Relaxed surfaces of CuTaO3 (C2/m)

Miller indices refer to the conventional cell with roughly a = 9.6 Å, b = 8.6 Å, c = 6.8 Å, beta = 90.2°. A slab's termination, or an adsorbate's site, needn't be the most stable one. Unless it was free, the lattice is the bulk crystal's, which may come from another functional.

A (110) slab (8 Cu, 24 O and 8 Ta atoms), relaxed in r2SCAN+rVV10:
40
Lattice="6.3359 0 0 -0.1956 6.6549 0 0 0 26.6956" pbc="T T F"
O 1.987 5.135 7.277
Cu 1.46 0.088 7.715
O 5.992 3.813 7.789
O 3.381 2.768 7.958
O 0.74 1.747 8.055
Cu 5.272 5.448 8.061
Ta 1.649 3.598 8.177
O 4.762 0.385 8.389
Ta 5.108 2.153 8.519
O 1.641 4.013 10
O 5.179 2.517 10.381
O 2.178 6.57 11.288
Ta 1.658 4.897 11.713
O 5.97 5.046 11.67
Cu 1.541 1.358 11.955
Ta 5.089 3.3 12.103
O 3.391 4.051 12.068
Cu 5.273 6.633 12.37
O 0.806 2.935 12.534
O 4.658 1.558 12.946
O 1.482 5.097 13.749
O 5.334 3.72 14.162
Cu 0.867 0.022 14.326
O 2.75 2.603 14.627
Ta 1.052 3.355 14.593
Cu 4.599 5.297 14.74
O 0.17 1.609 15.025
Ta 4.483 1.758 14.982
O 3.962 0.085 15.408
O 0.961 4.138 16.315
O 4.499 2.641 16.696
Ta 1.032 4.502 18.177
O 1.378 6.27 18.307
Ta 4.491 3.056 18.519
Cu 0.868 1.207 18.635
O 5.4 4.908 18.641
O 2.76 3.887 18.738
O 0.148 2.842 18.907
Cu 4.68 6.567 18.98
O 4.153 1.52 19.418

A (110) slab (12 Cu, 36 O and 12 Ta atoms), relaxed in r2SCAN+rVV10 with the first 26 atoms held:
60
Lattice="6.3359 0 0 -0.1956 6.6549 0 0 0 32.9916" pbc="T T F"
Cu 5.262 6.629 12.368
O 0.812 2.937 12.542
O 4.643 1.553 12.95
O 1.497 5.101 13.746
O 5.328 3.718 14.154
Cu 0.879 0.026 14.328
Ta 1.035 3.361 14.611
O 2.747 2.611 14.669
Cu 4.612 5.299 14.753
O 0.17 1.608 15.028
Ta 4.479 1.765 14.966
O 3.993 0.09 15.446
O 0.886 4.156 16.297
O 4.564 2.665 16.695
O 1.652 0.076 17.545
Ta 0.97 5.056 18.025
O 5.279 5.213 17.964
Cu 0.837 1.522 18.238
O 2.703 4.21 18.323
Ta 4.415 3.46 18.38
Cu 4.767 0.14 18.664
O 0.122 3.103 18.838
O 3.952 1.719 19.246
O 0.807 5.267 20.042
O 4.637 3.884 20.45
Cu 0.188 0.192 20.624
O 1.989 5.136 7.277
Cu 1.467 0.088 7.72
O 5.994 3.809 7.782
O 3.385 2.774 7.968
Cu 5.275 5.446 8.044
O 0.748 1.748 8.061
Ta 1.652 3.601 8.18
O 4.763 0.385 8.364
Ta 5.114 2.15 8.515
O 1.635 4.017 10.001
O 5.19 2.501 10.381
O 2.183 6.571 11.296
Ta 1.666 4.896 11.72
O 5.971 5.045 11.672
Cu 1.547 1.359 11.966
Ta 5.099 3.299 12.095
O 3.399 4.045 12.058
O 2.05 2.776 20.934
Ta 0.35 3.521 20.897
Cu 3.902 5.462 21.026
O 5.814 1.776 21.32
Ta 3.784 1.925 21.272
O 3.267 0.25 21.696
O 0.26 4.319 22.61
O 3.815 2.804 22.99
Ta 0.336 4.67 24.476
O 0.686 6.436 24.628
Ta 3.798 3.22 24.812
Cu 0.175 1.375 24.947
O 4.701 5.073 24.931
O 2.064 4.047 25.024
O 5.792 3.012 25.209
Cu 4.178 0.078 25.272
O 3.46 1.685 25.715
